Relaxed structures: ScRh4Ga3

In ScRh4Ga3, every Ga atom was replaced by Al or In. Each began in the structure of ScRh4Ga3, and the atoms and the lattice relaxed within its symmetry.

ScRh4Ga3 (R-3m), relaxed in PBEsol (our DFT code):
{"group": "R-3m", "cell": {"a": 4.303, "c": 20.899}, "sites": [["Ga", "3b", 0, 0, 0.5], ["Ga", "6c", 0, 0, 0.2524], ["Rh", "6c", 0, 0, 0.1284], ["Rh", "6c", 0, 0, 0.3797], ["Sc", "3a", 0, 0, 0]]}

ScRh4Ga3 (R-3m), relaxed in LDA (VASP):
{"group": "R-3m", "cell": {"a": 4.272, "c": 20.744}, "sites": [["Ga", "3b", 0, 0, 0.5], ["Ga", "6c", 0, 0, 0.2525], ["Rh", "6c", 0, 0, 0.1284], ["Rh", "6c", 0, 0, 0.3798], ["Sc", "3a", 0, 0, 0]]}

ScRh4Ga3 (R-3m), relaxed in vdW-DF3-opt1 (Quantum ESPRESSO):
{"group": "R-3m", "cell": {"a": 4.317, "c": 20.944}, "sites": [["Ga", "3b", 0, 0, 0.5], ["Ga", "6c", 0, 0, 0.2527], ["Rh", "6c", 0, 0, 0.1284], ["Rh", "6c", 0, 0, 0.3798], ["Sc", "3a", 0, 0, 0]]}

ScRh4Ga3 (R-3m), relaxed in r2SCAN+SOC (our DFT code):
{"group": "R-3m", "cell": {"a": 4.322, "c": 20.992}, "sites": [["Ga", "3b", 0, 0, 0.5], ["Ga", "6c", 0, 0, 0.2521], ["Rh", "6c", 0, 0, 0.1284], ["Rh", "6c", 0, 0, 0.3798], ["Sc", "3a", 0, 0, 0]]}

ScRh4Ga3 (R-3m), relaxed in HSE06 (our DFT code):
{"group": "R-3m", "cell": {"a": 4.317, "c": 20.957}, "sites": [["Ga", "3b", 0, 0, 0.5], ["Ga", "6c", 0, 0, 0.2518], ["Rh", "6c", 0, 0, 0.128], ["Rh", "6c", 0, 0, 0.3793], ["Sc", "3a", 0, 0, 0]]}

ScRh4Ga3 (R-3m), relaxed in HISS (our DFT code):
{"group": "R-3m", "cell": {"a": 4.3, "c": 20.869}, "sites": [["Ga", "3b", 0, 0, 0.5], ["Ga", "6c", 0, 0, 0.2515], ["Rh", "6c", 0, 0, 0.1279], ["Rh", "6c", 0, 0, 0.3792], ["Sc", "3a", 0, 0, 0]]}

ScRh4Ga3 (R-3m), relaxed in vdW-DF-cx (SIESTA):
{"group": "R-3m", "cell": {"a": 4.334, "c": 21.039}, "sites": [["Ga", "3b", 0, 0, 0.5], ["Ga", "6c", 0, 0, 0.2525], ["Rh", "6c", 0, 0, 0.1281], ["Rh", "6c", 0, 0, 0.3794], ["Sc", "3a", 0, 0, 0]]}

ScRh4Al3 (R-3m), relaxed in PBEsol (our DFT code):
{"group": "R-3m", "cell": {"a": 4.282, "c": 20.933}, "sites": [["Al", "3b", 0, 0, 0.5], ["Al", "6c", 0, 0, 0.2495], ["Rh", "6c", 0, 0, 0.1276], ["Rh", "6c", 0, 0, 0.3787], ["Sc", "3a", 0, 0, 0]]}

ScRh4Al3 (R-3m), relaxed in r2SCAN+SOC (our DFT code):
{"group": "R-3m", "cell": {"a": 4.295, "c": 21.024}, "sites": [["Al", "3b", 0, 0, 0.5], ["Al", "6c", 0, 0, 0.249], ["Rh", "6c", 0, 0, 0.1277], ["Rh", "6c", 0, 0, 0.3788], ["Sc", "3a", 0, 0, 0]]}

ScRh4Al3 (R-3m), relaxed in HISS (our DFT code):
{"group": "R-3m", "cell": {"a": 4.272, "c": 20.876}, "sites": [["Al", "3b", 0, 0, 0.5], ["Al", "6c", 0, 0, 0.2488], ["Rh", "6c", 0, 0, 0.1276], ["Rh", "6c", 0, 0, 0.3786], ["Sc", "3a", 0, 0, 0]]}

ScRh4In3 (R-3m), relaxed in PBEsol (our DFT code):
{"group": "R-3m", "cell": {"a": 4.509, "c": 21.989}, "sites": [["In", "3b", 0, 0, 0.5], ["In", "6c", 0, 0, 0.2521], ["Rh", "6c", 0, 0, 0.1253], ["Rh", "6c", 0, 0, 0.3763], ["Sc", "3a", 0, 0, 0]]}

ScRh4In3 (R-3m), relaxed in LDA (VASP):
{"group": "R-3m", "cell": {"a": 4.475, "c": 21.826}, "sites": [["In", "3b", 0, 0, 0.5], ["In", "6c", 0, 0, 0.2521], ["Rh", "6c", 0, 0, 0.1253], ["Rh", "6c", 0, 0, 0.3763], ["Sc", "3a", 0, 0, 0]]}

ScRh4In3 (R-3m), relaxed in vdW-DF3-opt1 (Quantum ESPRESSO):
{"group": "R-3m", "cell": {"a": 4.52, "c": 22.04}, "sites": [["In", "3b", 0, 0, 0.5], ["In", "6c", 0, 0, 0.2522], ["Rh", "6c", 0, 0, 0.1253], ["Rh", "6c", 0, 0, 0.3763], ["Sc", "3a", 0, 0, 0]]}

ScRh4In3 (R-3m), relaxed in r2SCAN+SOC (our DFT code):
{"group": "R-3m", "cell": {"a": 4.534, "c": 22.104}, "sites": [["In", "3b", 0, 0, 0.5], ["In", "6c", 0, 0, 0.2519], ["Rh", "6c", 0, 0, 0.1253], ["Rh", "6c", 0, 0, 0.3762], ["Sc", "3a", 0, 0, 0]]}

ScRh4In3 (R-3m), relaxed in HSE06 (our DFT code):
{"group": "R-3m", "cell": {"a": 4.524, "c": 22.075}, "sites": [["In", "3b", 0, 0, 0.5], ["In", "6c", 0, 0, 0.2517], ["Rh", "6c", 0, 0, 0.1251], ["Rh", "6c", 0, 0, 0.3759], ["Sc", "3a", 0, 0, 0]]}

ScRh4In3 (R-3m), relaxed in HISS (our DFT code):
{"group": "R-3m", "cell": {"a": 4.507, "c": 21.989}, "sites": [["In", "3b", 0, 0, 0.5], ["In", "6c", 0, 0, 0.2515], ["Rh", "6c", 0, 0, 0.125], ["Rh", "6c", 0, 0, 0.3758], ["Sc", "3a", 0, 0, 0]]}

ScRh4In3 (R-3m), relaxed in vdW-DF-cx (SIESTA):
{"group": "R-3m", "cell": {"a": 4.541, "c": 22.155}, "sites": [["In", "3b", 0, 0, 0.5], ["In", "6c", 0, 0, 0.2519], ["Rh", "6c", 0, 0, 0.1248], ["Rh", "6c", 0, 0, 0.3759], ["Sc", "3a", 0, 0, 0]]}

ScRh4Al3 (R-3m), held on the lattice of ScRh4Ga3, relaxed in r2SCAN (our DFT code):
{"group": "R-3m", "cell": {"a": 4.322, "c": 20.991}, "sites": [["Al", "3b", 0, 0, 0.5], ["Al", "6c", 0, 0, 0.2491], ["Rh", "6c", 0, 0, 0.1277], ["Rh", "6c", 0, 0, 0.3788], ["Sc", "3a", 0, 0, 0]]}

ScRh4Al3 (R-3m), held on the lattice of ScRh4Ga3, relaxed in PBEsol (our DFT code):
{"group": "R-3m", "cell": {"a": 4.303, "c": 20.899}, "sites": [["Al", "3b", 0, 0, 0.5], ["Al", "6c", 0, 0, 0.2496], ["Rh", "6c", 0, 0, 0.1277], ["Rh", "6c", 0, 0, 0.3786], ["Sc", "3a", 0, 0, 0]]}

ScRh4Al3 (R-3m), held on the lattice of ScRh4Ga3, relaxed in r2SCAN+SOC (our DFT code):
{"group": "R-3m", "cell": {"a": 4.322, "c": 20.992}, "sites": [["Al", "3b", 0, 0, 0.5], ["Al", "6c", 0, 0, 0.2492], ["Rh", "6c", 0, 0, 0.1277], ["Rh", "6c", 0, 0, 0.3788], ["Sc", "3a", 0, 0, 0]]}

ScRh4Al3 (R-3m), held on the lattice of ScRh4Ga3, relaxed in HISS (our DFT code):
{"group": "R-3m", "cell": {"a": 4.3, "c": 20.869}, "sites": [["Al", "3b", 0, 0, 0.5], ["Al", "6c", 0, 0, 0.249], ["Rh", "6c", 0, 0, 0.1276], ["Rh", "6c", 0, 0, 0.3786], ["Sc", "3a", 0, 0, 0]]}
